Relaxed structures from a DFT study of these cases:
- a C vacancy near the interface of SiO2 on the polar faces of 4H-SiC
- a C vacancy with 4 N in place of 4 Si beside it near the interface of SiO2 on the polar faces of 4H-SiC

They can include metastable forms and reference structures, such as a clean host or a free molecule. Learned potentials proposed many of the starting structures, and made any amorphous part.

A periodic cell (C90H8N4O63Si116, charge -2), relaxed in r2SCAN:
281
Lattice="11.0972 0 0 -0.4268 11.089 0 -0.8096 0.6209 25.9901" pbc="T T T"
C 4.039 4.668 0.501
C 4.918 1.663 0.641
C 3.147 7.665 0.627
C 7.936 1.076 0.748
C 0.948 5.334 0.732
C 6.134 6.9 0.704
C 8.254 9.066 0.708
C 10.827 0.15 0.769
C 1.859 2.417 0.755
C 9.985 3.086 0.786
C 7.009 3.927 0.78
C 9.161 6.104 0.817
C 0.162 8.329 0.808
C 5.283 9.853 0.788
C 2.296 10.602 0.76
Si 3.603 2.93 1.229
Si 2.731 5.892 1.174
Si 5.714 5.166 1.304
Si 4.855 8.124 1.345
Si 7.011 10.357 1.289
Si 1.436 0.7 1.393
Si 6.574 2.213 1.361
Si 0.578 3.611 1.391
Si 8.712 4.354 1.4
Si -0.247 6.623 1.442
Si 7.83 7.359 1.364
Si 1.875 8.86 1.353
Si 9.961 9.539 1.394
Si 4.014 11.08 1.373
Si 9.609 1.401 1.51
C 3.591 2.941 3.146
C 2.727 5.891 3.117
C 6.569 2.193 3.241
C 5.703 5.152 3.197
C 7.852 7.359 3.241
C 4.857 8.116 3.223
C 1.887 8.852 3.236
C 7.014 10.349 3.202
C 4.014 11.081 3.248
C 1.444 0.709 3.269
C 9.576 1.423 3.341
C 0.585 3.642 3.26
C 8.709 4.392 3.265
C -0.244 6.613 3.29
C 9.978 9.563 3.271
Si 5.275 3.427 3.847
Si 2.307 4.173 3.81
Si 4.425 6.386 3.837
Si 6.154 0.469 3.876
Si 3.161 1.229 3.868
Si 8.274 2.668 3.912
Si 10.418 4.884 3.9
Si 7.415 5.632 3.867
Si 1.474 7.122 3.862
Si 9.56 7.845 3.906
Si 6.569 8.612 3.863
Si 3.588 9.353 3.888
Si 0.6 10.068 3.903
Si 8.702 10.789 3.93
Si 0.181 1.929 3.95
C 5.264 3.422 5.736
C 2.3 4.185 5.69
C 7.419 5.63 5.747
C 4.432 6.394 5.733
C 1.472 7.137 5.748
C 6.165 0.459 5.755
C 3.165 1.239 5.763
C 0.169 1.925 5.827
C 8.269 2.662 5.787
C 10.411 4.894 5.766
C 9.563 7.849 5.781
C 6.572 8.607 5.759
C 3.599 9.364 5.779
C 0.608 10.073 5.791
C 8.701 10.788 5.807
Si 1.482 0.707 6.439
Si 6.542 2.184 6.387
Si 3.555 2.969 6.383
Si 0.609 3.674 6.384
Si 8.702 4.389 6.39
Si 5.702 5.143 6.362
Si 2.73 5.894 6.378
Si -0.233 6.621 6.384
Si 7.844 7.359 6.387
Si 4.87 8.118 6.415
Si 1.907 8.859 6.428
Si 9.997 9.571 6.432
Si 4.035 11.105 6.402
Si 9.536 1.418 6.46
Si 6.997 10.315 6.458
N 3.431 3.083 8.118
C 0.613 3.665 8.24
C 5.688 5.096 8.226
C -0.22 6.624 8.249
C 1.547 0.716 8.326
C 9.523 1.388 8.337
C 6.453 2.085 8.273
C 8.698 4.346 8.254
C 2.732 5.89 8.252
C 7.846 7.34 8.253
C 4.884 8.107 8.305
C 1.957 8.886 8.318
C 10.022 9.57 8.308
C 4.181 11.202 8.287
C 7.017 10.278 8.355
Si 3.975 4.592 8.844
Si 9.149 6.125 8.839
Si -0.208 0.221 8.948
C 5.531 1.112 8.935
Si 1.952 2.48 8.876
Si 10.03 3.105 8.866
Si 6.945 3.845 8.858
Si 1.04 5.373 8.905
Si 6.136 6.827 8.91
Si 3.193 7.585 8.938
Si 0.222 8.352 8.921
Si 8.295 9.059 8.938
Si 5.3 9.867 9.039
Si 2.483 10.627 9.002
Si 7.703 0.915 9.117
N 7.067 4.052 10.558
C 10.096 3.112 10.714
C 3.953 4.39 10.737
C 9.175 6.132 10.68
C 2.134 2.544 10.769
C 1.055 5.355 10.805
C 6.126 6.765 10.795
C 3.192 7.502 10.834
C 0.202 8.314 10.796
C 8.25 9.063 10.821
C -0.545 11.308 10.825
C 2.568 10.486 10.931
N 3.563 2.963 11.022
C 5.126 9.81 10.979
C 7.892 1.002 11.07
Si 8.729 4.357 11.071
Si 5.751 4.939 11.338
Si 1.684 0.744 11.431
Si 2.781 5.752 11.449
Si -0.24 6.569 11.393
Si 7.858 7.277 11.398
Si 1.928 8.764 11.441
Si 10.023 9.568 11.407
Si 9.684 1.46 11.513
Si 0.684 3.628 11.452
Si 4.88 7.999 11.5
Si 6.908 10.299 11.529
N 3.939 10.562 11.643
C 6.814 1.379 12.031
C 8.764 4.303 12.79
C 5.845 4.941 13.214
C 4.006 10.842 13.169
C 1.536 0.646 13.272
C 6.781 2.092 13.284
C -0.257 6.505 13.286
C 7.912 7.21 13.291
C 1.886 8.727 13.305
C 10.026 9.528 13.265
C 0.615 3.589 13.399
C 2.806 5.767 13.358
C 4.937 7.951 13.427
C 7.05 10.172 13.383
C 9.66 1.422 13.482
Si 10.245 4.763 13.809
Si 7.654 5.37 13.774
Si 9.615 7.772 13.835
Si 5.703 11.416 13.757
Si 3.238 1.087 13.946
C 3.618 2.843 13.903
Si 8.447 2.867 13.887
Si 4.577 6.174 13.884
Si 1.455 6.996 13.899
Si 0.637 9.998 13.867
Si 8.746 10.739 13.948
Si 0.312 1.843 14.006
Si 5.357 3.269 13.952
Si 6.675 8.442 13.994
Si 3.568 9.126 14.019
Si 2.315 4.088 14.097
C 8.796 4.403 15.116
H 1.297 7.083 15.348
O 5.955 0.399 15.424
O 4.832 6.025 15.514
O 9.567 7.902 15.472
O 0.591 10.119 15.524
O 3.077 0.614 15.553
O 5.831 3.554 15.56
O 7.017 8.48 15.637
O 8.742 10.479 15.586
O 0.587 1.618 15.671
O 1.843 4.515 15.672
O 3.35 8.83 15.65
Si 8.518 8.958 16.125
Si 1.607 0.404 16.187
H 8.792 4.447 16.201
Si 5.257 4.767 16.453
Si 6.182 0.688 16.983
H 10.467 1.689 17.077
Si 2.435 5.032 17.07
O 2.533 6.642 17.145
Si 3.114 8.149 17.103
O 7.458 1.667 17.212
O 3.904 4.357 17.263
O 6.254 5.239 17.643
O 4.893 1.425 17.669
O 8.822 8.914 17.696
O 6.037 10.354 17.745
O 4.567 8.103 17.8
O 1.271 11.411 17.806
O 10.026 1.488 17.917
O 2.106 8.995 18.065
Si 8.585 2.071 18.295
O 1.581 4.522 18.359
O 8.67 3.697 18.459
O 8.955 6.406 18.649
Si 5.614 9.029 18.576
Si 8.431 7.924 18.9
Si 1.515 10.239 18.912
O 6.825 8.044 19.004
Si 4.585 2.152 19.083
Si 5.875 4.984 19.221
O 3.027 2.523 19.309
O 5.507 3.423 19.386
Si 8.684 5 19.421
O 0.098 9.965 19.642
O 8.147 1.387 19.708
Si 1.924 3.635 19.668
H 4.81 5.855 19.714
O 4.943 9.518 19.957
O 7.224 5.186 20.103
O 2.552 10.58 20.14
O 5.02 1.094 20.22
O 0.561 2.927 20.197
O 9.105 8.482 20.252
O 9.795 4.781 20.573
Si 4.104 10.708 20.624
Si -0.993 9.634 20.781
O 2.442 4.585 20.915
Si 8.652 1.107 21.21
O 9.217 10.908 21.247
Si -0.518 3.536 21.252
O 9.527 2.397 21.68
O 1.042 6.659 21.758
O -0.22 9.011 22.067
O 7.339 0.906 22.166
Si 1.628 5.199 22.179
O 4.526 10.642 22.194
O 0.371 4.181 22.473
Si 0.199 7.622 22.753
Si 5.608 11.522 23.035
O 9.957 6.802 23.201
O 2.491 5.464 23.526
O 5.187 1.573 23.782
O 1.151 7.914 24.037
O 8.796 4.493 24.105
O 4.156 3.73 24.242
O 9.724 2.069 24.32
O 5.042 6.041 24.302
O 3.921 8.242 24.274
O 6.656 8.284 24.288
O 2.34 10.15 24.329
O 8.693 10.412 24.341
O 6.148 10.689 24.3
O -0.023 11.3 24.335
O 2.613 1.624 24.366
Si 9.565 5.903 24.48
Si 3.664 5.193 24.617
Si 4.08 2.225 24.745
Si 5.295 7.556 24.831
Si 2.42 8.599 24.773
Si 7.298 9.709 24.848
Si 1.477 11.367 24.911
Si 9.607 11.669 24.898
Si 8.761 3.157 25.057
O 7.405 2.18 25.332
O -0.119 5.692 25.29
O 8.528 6.801 25.355
H 0.959 3.043 25.651
H 6.229 4.534 25.676
H -0.67 8.909 25.703
H 4.445 10.488 25.685

A periodic cell (C90H8N4O63Si116, charge -4, net moment 2 μB), relaxed in r2SCAN:
281
Lattice="11.0972 0 0 -0.4268 11.089 0 -0.8096 0.6209 25.9901" pbc="T T T"
C 4.043 4.672 0.497
C 4.926 1.668 0.641
C 3.152 7.674 0.627
C 7.945 1.088 0.749
C 0.957 5.338 0.736
C 6.144 6.903 0.7
C 8.261 9.072 0.704
C 10.835 0.153 0.765
C 1.871 2.424 0.753
C 9.99 3.098 0.778
C 7.011 3.936 0.782
C 9.167 6.11 0.817
C 0.168 8.335 0.809
C 5.289 9.857 0.789
C 2.301 10.611 0.765
Si 3.612 2.936 1.234
Si 2.745 5.897 1.185
Si 5.713 5.173 1.313
Si 7.019 10.363 1.3
Si 1.437 0.713 1.401
Si 6.578 2.22 1.369
Si 0.585 3.608 1.397
Si 8.717 4.36 1.398
Si -0.24 6.629 1.448
Si 7.836 7.367 1.367
Si 4.863 8.125 1.352
Si 1.88 8.866 1.357
Si 9.966 9.546 1.397
Si 4.022 11.087 1.379
Si 9.625 1.409 1.513
C 2.734 5.892 3.122
C 6.574 2.195 3.241
C 3.597 2.943 3.153
C 5.708 5.156 3.2
C 7.858 7.361 3.242
C 4.862 8.121 3.225
C 1.894 8.853 3.237
C 7.022 10.348 3.204
C 4.022 11.085 3.249
C 1.454 0.709 3.272
C 9.581 1.429 3.34
C 0.592 3.647 3.26
C 8.717 4.395 3.262
C -0.24 6.619 3.291
C 9.986 9.568 3.273
Si 2.309 4.177 3.818
Si 4.43 6.391 3.834
Si 6.165 0.47 3.88
Si 3.169 1.226 3.878
Si 0.188 1.932 3.939
Si 8.28 2.668 3.914
Si 5.284 3.428 3.852
Si 10.427 4.887 3.901
Si 7.421 5.632 3.871
Si 1.48 7.119 3.865
Si 9.566 7.848 3.907
Si 6.573 8.616 3.863
Si 3.596 9.357 3.892
Si 0.61 10.07 3.907
Si 8.706 10.797 3.928
C 5.274 3.42 5.741
C 2.31 4.182 5.701
C 4.437 6.395 5.732
C 6.174 0.457 5.756
C 3.177 1.232 5.773
C 0.18 1.926 5.816
C 8.281 2.664 5.782
C 10.418 4.894 5.768
C 7.424 5.629 5.75
C 1.477 7.136 5.752
C 9.568 7.849 5.782
C 6.579 8.604 5.756
C 3.605 9.361 5.779
C 0.614 10.072 5.794
C 8.711 10.788 5.802
Si 1.487 0.709 6.44
Si 6.561 2.18 6.4
Si 3.57 2.961 6.393
Si 0.615 3.671 6.385
Si 8.707 4.386 6.393
Si 5.705 5.144 6.366
Si 2.738 5.894 6.381
Si -0.23 6.622 6.386
Si 7.848 7.36 6.391
Si 4.877 8.119 6.422
Si 1.913 8.86 6.431
Si 10.001 9.573 6.436
Si 4.051 11.095 6.42
Si 9.549 1.418 6.463
Si 7.008 10.314 6.459
N 3.434 3.084 8.135
C 0.613 3.668 8.246
C 5.681 5.114 8.231
C 1.541 0.724 8.329
C 9.541 1.387 8.323
C 6.483 2.12 8.253
C 8.699 4.35 8.255
C 2.735 5.896 8.26
C -0.22 6.627 8.251
C 7.85 7.339 8.255
C 4.892 8.112 8.31
C 1.958 8.889 8.32
C 10.026 9.571 8.309
C 7.032 10.273 8.338
C 4.173 11.175 8.288
Si 6.936 3.846 8.849
Si 3.976 4.599 8.845
Si 9.147 6.123 8.842
Si -0.215 0.229 8.941
Si 1.947 2.483 8.873
Si 10.021 3.094 8.862
Si 1.038 5.379 8.902
Si 6.134 6.838 8.91
Si 3.202 7.598 8.937
Si 0.224 8.357 8.921
Si 8.296 9.063 8.945
C 5.57 1.093 8.953
Si 5.316 9.901 9.032
Si 2.49 10.641 8.992
Si 7.641 0.919 9.114
N 7.056 4.07 10.552
C 10.082 3.106 10.714
C 3.94 4.418 10.745
C 9.172 6.124 10.684
C 2.107 2.557 10.776
C 1.047 5.361 10.805
C 6.124 6.776 10.796
C 3.193 7.516 10.835
C 0.202 8.316 10.798
C 8.246 9.058 10.823
C -0.549 11.308 10.821
C 2.563 10.497 10.929
C 7.884 0.99 11.038
C 5.134 9.821 10.981
N 3.516 3.008 11.059
Si 8.715 4.348 11.073
Si 5.755 4.956 11.34
Si 1.671 0.739 11.426
Si 0.655 3.636 11.445
Si 2.768 5.776 11.444
Si -0.25 6.573 11.39
Si 7.86 7.288 11.394
Si 1.927 8.776 11.436
Si 10.009 9.568 11.401
Si 9.646 1.44 11.498
Si 4.887 8.021 11.497
Si 6.9 10.365 11.563
N 3.935 10.567 11.644
C 6.756 1.326 12.041
C 8.744 4.282 12.794
C 5.831 4.978 13.217
C 4.013 10.854 13.174
C 1.536 0.653 13.271
C -0.264 6.5 13.286
C 7.914 7.208 13.295
C 1.889 8.732 13.304
C 10.034 9.526 13.267
C 6.738 2.1 13.374
C 0.607 3.591 13.394
C 2.8 5.779 13.351
C 4.938 7.97 13.432
C 7.079 10.157 13.407
C 9.651 1.415 13.475
Si 6.171 0.353 13.728
Si 10.224 4.752 13.806
Si 7.648 5.371 13.769
Si 9.614 7.773 13.833
Si 3.25 1.099 13.933
Si 8.401 2.835 13.89
C 3.623 2.862 13.871
Si 5.379 3.292 13.938
Si 4.571 6.198 13.878
Si 1.448 7.003 13.889
Si 0.64 10.002 13.858
Si 0.296 1.842 13.989
Si 6.684 8.449 13.997
Si 3.575 9.149 14.011
Si 8.75 10.735 13.951
Si 2.312 4.095 14.078
C 8.782 4.397 15.116
H 1.297 7.088 15.34
O 5.484 11.39 15.438
O 4.797 6.052 15.521
O 9.573 7.9 15.475
O 0.606 10.125 15.522
O 3.069 0.659 15.553
O 5.798 3.583 15.576
O 8.762 10.476 15.601
O 0.564 1.622 15.666
O 1.849 4.519 15.668
O 7.02 8.466 15.652
O 3.343 8.842 15.652
Si 8.52 8.955 16.122
Si 1.601 0.421 16.172
H 8.783 4.459 16.201
Si 5.235 4.799 16.453
Si 6.157 0.655 16.965
H 10.432 1.667 17.04
Si 2.421 5.045 17.065
Si 3.107 8.156 17.095
O 7.427 1.649 17.207
O 2.503 6.657 17.159
O 3.893 4.39 17.29
O 4.873 1.406 17.665
O 6.233 5.27 17.653
O 8.812 8.902 17.701
O 4.558 8.094 17.804
O 6.031 10.353 17.791
O 1.261 11.422 17.799
O 10.006 1.5 17.897
O 2.112 9.008 18.071
Si 8.557 2.06 18.276
O 1.563 4.524 18.354
O 8.633 3.687 18.459
Si 5.598 9.02 18.59
O 8.934 6.395 18.653
Si 8.418 7.917 18.902
Si 1.508 10.253 18.902
O 6.813 8.042 19.032
Si 4.579 2.143 19.069
Si 5.856 4.98 19.22
O 3.022 2.526 19.304
O 5.503 3.413 19.37
Si 8.661 4.987 19.42
O 0.089 9.968 19.63
O 8.143 1.377 19.7
Si 1.917 3.636 19.657
H 4.79 5.836 19.738
O 4.904 9.496 19.969
O 7.205 5.178 20.11
O 2.534 10.598 20.142
O 5.012 1.09 20.214
O 0.556 2.924 20.189
O 9.108 8.469 20.251
O 9.779 4.768 20.565
Si 4.09 10.709 20.626
Si -0.994 9.626 20.774
O 2.436 4.583 20.906
Si 8.644 1.098 21.202
Si -0.524 3.529 21.246
O 9.208 10.897 21.237
O 9.526 2.385 21.669
O 1.042 6.654 21.754
O -0.211 9.008 22.054
O 7.33 0.903 22.154
Si 1.628 5.195 22.179
O 4.518 10.648 22.192
O 0.367 4.176 22.461
Si 0.208 7.624 22.755
Si 5.603 11.525 23.039
O 9.963 6.81 23.2
O 2.493 5.453 23.52
O 5.182 1.579 23.775
O 1.171 7.921 24.023
O 8.817 4.497 24.088
O 4.168 3.735 24.232
O 9.724 2.073 24.315
O 5.035 6.053 24.288
O 3.928 8.259 24.272
O 6.658 8.292 24.278
O 2.339 10.161 24.323
O 8.692 10.422 24.327
O 6.151 10.692 24.294
O -0.019 11.308 24.332
O 2.615 1.632 24.362
Si 9.574 5.908 24.485
Si 3.667 5.193 24.625
Si 4.082 2.233 24.754
Si 5.299 7.563 24.835
Si 2.428 8.612 24.782
Si 7.302 9.715 24.851
Si 1.479 11.376 24.922
Si 9.611 11.675 24.904
Si 8.764 3.167 25.058
O 7.405 2.198 25.323
O -0.108 5.708 25.285
O 8.532 6.806 25.35
H 0.972 3.052 25.649
H 6.232 4.538 25.679
H -0.665 8.915 25.704
H 4.449 10.494 25.687

A periodic cell (C90H8N4O63Si116, charge +4), relaxed in r2SCAN:
281
Lattice="11.0972 0 0 -0.4268 11.089 0 -0.8096 0.6209 25.9901" pbc="T T T"
C 4.046 4.663 0.515
C 3.155 7.658 0.644
C 4.921 1.66 0.658
C 0.956 5.332 0.749
C 6.143 6.897 0.72
C 8.263 9.059 0.723
C 10.833 0.144 0.785
C 7.946 1.072 0.756
C 1.867 2.412 0.78
C 9.995 3.081 0.813
C 7.019 3.925 0.801
C 9.172 6.101 0.84
C 0.17 8.322 0.835
C 5.289 9.847 0.805
C 2.301 10.593 0.779
Si 3.613 2.928 1.216
Si 2.74 5.884 1.166
Si 6.579 2.207 1.344
Si 5.72 5.166 1.29
Si 4.861 8.116 1.336
Si 7.021 10.352 1.268
Si 1.438 0.69 1.384
Si 0.587 3.609 1.392
Si 8.725 4.35 1.401
Si 7.838 7.355 1.361
Si 1.884 8.851 1.351
Si 9.966 9.533 1.388
Si 4.018 11.075 1.359
Si 9.619 1.395 1.508
Si -0.237 6.617 1.453
C 3.603 2.929 3.179
C 5.712 5.151 3.216
C 2.737 5.876 3.156
C 4.862 8.11 3.246
C 7.018 10.344 3.215
C 1.446 0.699 3.288
C 6.578 2.187 3.258
C 0.604 3.636 3.298
C 8.721 4.39 3.297
C -0.232 6.603 3.324
C 7.86 7.354 3.264
C 1.891 8.839 3.267
C 9.984 9.555 3.292
C 4.019 11.071 3.266
C 9.581 1.419 3.366
Si 6.16 0.461 3.846
Si 3.158 1.21 3.833
Si 5.294 3.43 3.815
Si 2.325 4.159 3.813
Si 4.432 6.381 3.831
Si 6.577 8.607 3.848
Si 0.188 1.922 3.941
Si 8.28 2.666 3.893
Si 10.434 4.876 3.909
Si 7.423 5.631 3.864
Si 1.486 7.105 3.87
Si 9.568 7.835 3.903
Si 3.591 9.344 3.869
Si 0.601 10.056 3.897
Si 8.707 10.78 3.914
C 6.156 0.46 5.781
C 3.155 1.208 5.782
C 0.172 1.917 5.85
C 8.269 2.665 5.817
C 5.293 3.427 5.757
C 2.334 4.15 5.776
C 10.438 4.873 5.81
C 7.424 5.629 5.781
C 4.439 6.393 5.762
C 1.49 7.106 5.793
C 9.572 7.836 5.803
C 6.573 8.607 5.775
C 3.594 9.357 5.809
C 0.606 10.061 5.819
C 8.698 10.783 5.822
Si 6.55 2.183 6.324
Si 3.607 2.916 6.28
Si 4.024 11.088 6.334
Si 1.455 0.691 6.434
Si 9.54 1.415 6.418
Si 0.629 3.646 6.404
Si 8.717 4.398 6.386
Si 5.708 5.165 6.364
Si 2.76 5.875 6.402
Si -0.225 6.61 6.391
Si 7.851 7.364 6.379
Si 4.873 8.12 6.399
Si 1.895 8.837 6.423
Si 9.99 9.558 6.421
Si 6.995 10.311 6.424
C 9.488 1.423 8.325
N 3.783 2.739 8.294
C 0.703 3.622 8.301
C 8.714 4.36 8.276
C 5.68 5.148 8.273
C 2.775 5.799 8.317
C -0.212 6.609 8.278
C 7.838 7.367 8.269
C 4.856 8.165 8.314
C 1.937 8.857 8.333
C 9.992 9.571 8.321
C 4.503 0.255 8.371
C 1.484 0.706 8.374
C 6.305 2.145 8.359
C 6.973 10.331 8.373
C 4.884 1.688 8.471
Si 10.043 3.118 8.874
Si 6.945 3.929 8.858
Si 1.048 5.365 8.939
Si 9.148 6.151 8.851
Si 6.132 6.895 8.913
Si 0.197 8.344 8.931
Si 8.272 9.079 8.937
Si -0.701 11.296 8.945
Si 7.745 0.973 8.957
Si 1.981 2.398 8.99
Si 4.047 4.554 8.966
Si 3.19 7.574 8.953
Si 5.256 9.908 9.004
Si 2.39 10.602 8.997
N 7.047 4.07 10.578
C 10.046 3.111 10.73
C 9.155 6.155 10.702
C 1.032 5.362 10.839
C 6.111 6.818 10.8
C 3.176 7.527 10.847
C 0.181 8.332 10.817
C 8.233 9.084 10.834
C -0.621 11.311 10.829
C 2.099 2.529 10.921
C 3.952 4.412 10.903
C 2.545 10.498 10.935
C 7.755 1.021 10.986
C 5.103 9.856 10.968
Si 8.711 4.393 11.089
Si 1.604 0.71 11.44
Si 5.771 5.026 11.352
Si -0.266 6.59 11.422
Si 7.843 7.292 11.425
Si 10.003 9.567 11.441
Si 9.68 1.474 11.543
Si 0.617 3.654 11.479
Si 2.742 5.811 11.48
Si 4.853 8.025 11.517
Si 1.904 8.771 11.461
Si 6.904 10.218 11.538
N 3.415 3.074 11.566
N 3.959 10.678 11.617
C 7.045 1.713 11.912
C 8.712 4.311 12.813
C 6.618 2.044 13.131
C 3.538 2.919 13.133
C 1.46 0.657 13.248
C 5.84 5.018 13.197
C 3.981 10.859 13.168
C -0.302 6.524 13.317
C 7.884 7.237 13.313
C 1.853 8.75 13.316
C 10.003 9.552 13.295
C 0.551 3.614 13.402
C 2.774 5.832 13.364
C 4.911 7.992 13.438
C 7.007 10.219 13.38
C 9.597 1.436 13.481
Si 3.169 1.111 13.784
Si 5.287 3.366 13.751
Si 10.191 4.794 13.84
Si 7.622 5.41 13.807
Si 8.456 2.897 13.925
Si 4.548 6.227 13.919
Si 1.404 7.038 13.941
Si 9.582 7.802 13.885
Si 0.621 10.023 13.904
Si 5.653 11.348 13.915
Si 0.268 1.87 14.036
Si 2.227 4.184 14.028
Si 6.648 8.456 14.036
Si 8.726 10.746 13.988
Si 3.523 9.123 14.06
C 8.697 4.393 15.165
O 3.06 1.033 15.426
O 5.409 3.427 15.379
H 1.247 7.095 15.387
O 5.938 0.488 15.486
O 4.854 6.004 15.506
O 9.538 7.937 15.501
O 0.731 10.232 15.524
O 1.977 4.418 15.631
O 6.996 8.527 15.643
O 8.715 10.504 15.599
O 0.547 1.677 15.661
O 3.326 8.885 15.664
Si 1.667 0.552 16.198
Si 8.494 8.991 16.193
H 8.688 4.418 16.251
Si 5.188 4.691 16.426
Si 6.186 0.72 17.103
Si 2.421 5.034 17.097
O 2.52 6.646 17.052
Si 3.088 8.168 17.145
O 7.445 1.725 17.235
H 10.503 1.796 17.216
O 3.882 4.372 17.303
O 6.322 5.012 17.507
O 4.867 1.426 17.72
O 8.816 8.956 17.734
O 6.05 10.343 17.732
O 4.554 8.124 17.787
O 1.392 11.47 17.78
O 9.989 1.412 17.933
O 2.052 9.008 18.047
Si 8.594 2.092 18.348
O 1.527 4.511 18.322
O 8.768 3.716 18.426
O 8.991 6.436 18.629
Si 5.615 9.024 18.603
Si 8.443 7.935 18.941
Si 1.512 10.27 18.927
O 6.826 8.024 18.972
Si 5.915 4.94 19.139
Si 4.548 2.154 19.155
O 2.991 2.546 19.302
O 5.488 3.417 19.408
Si 8.738 5.022 19.407
H 4.867 5.896 19.48
O 0.07 10.043 19.603
O 8.108 1.427 19.738
Si 1.883 3.651 19.68
O 7.247 5.184 20.013
O 4.947 9.532 19.96
O 2.554 10.562 20.142
O 0.523 2.943 20.194
O 4.985 1.096 20.275
O 9.109 8.518 20.272
O 9.803 4.817 20.59
Si 4.096 10.696 20.668
Si -0.987 9.682 20.787
O 2.416 4.627 20.883
Si 8.638 1.134 21.244
O 9.219 10.95 21.25
Si -0.531 3.56 21.281
O 9.497 2.437 21.705
O 1.044 6.69 21.763
O -0.191 9.05 22.051
O 7.333 0.9 22.195
Si 1.625 5.23 22.175
O 4.529 10.61 22.225
O 0.378 4.201 22.485
Si 0.203 7.658 22.75
Si 5.609 11.504 23.06
O 9.966 6.838 23.223
O 2.506 5.48 23.518
O 5.184 1.551 23.811
O 8.806 4.51 24.136
O 1.145 7.938 24.052
O 9.741 2.072 24.339
O 4.163 3.727 24.261
O 5.064 6.027 24.331
O 3.931 8.23 24.293
O 6.679 8.267 24.306
O 6.149 10.681 24.338
O 2.597 1.638 24.397
O 2.379 10.16 24.361
O 8.703 10.402 24.358
O -0.017 11.277 24.356
Si 9.583 5.922 24.485
Si 3.673 5.195 24.598
Si 4.075 2.221 24.74
Si 5.311 7.549 24.826
Si 2.43 8.598 24.766
Si 7.309 9.697 24.845
Si 1.483 11.362 24.911
Si 9.613 11.664 24.893
Si 8.774 3.163 25.057
O -0.107 5.683 25.317
O 7.418 2.181 25.355
O 8.56 6.819 25.39
H 0.967 3.043 25.674
H 6.242 4.536 25.695
H -0.659 8.892 25.728
H 4.448 10.478 25.7
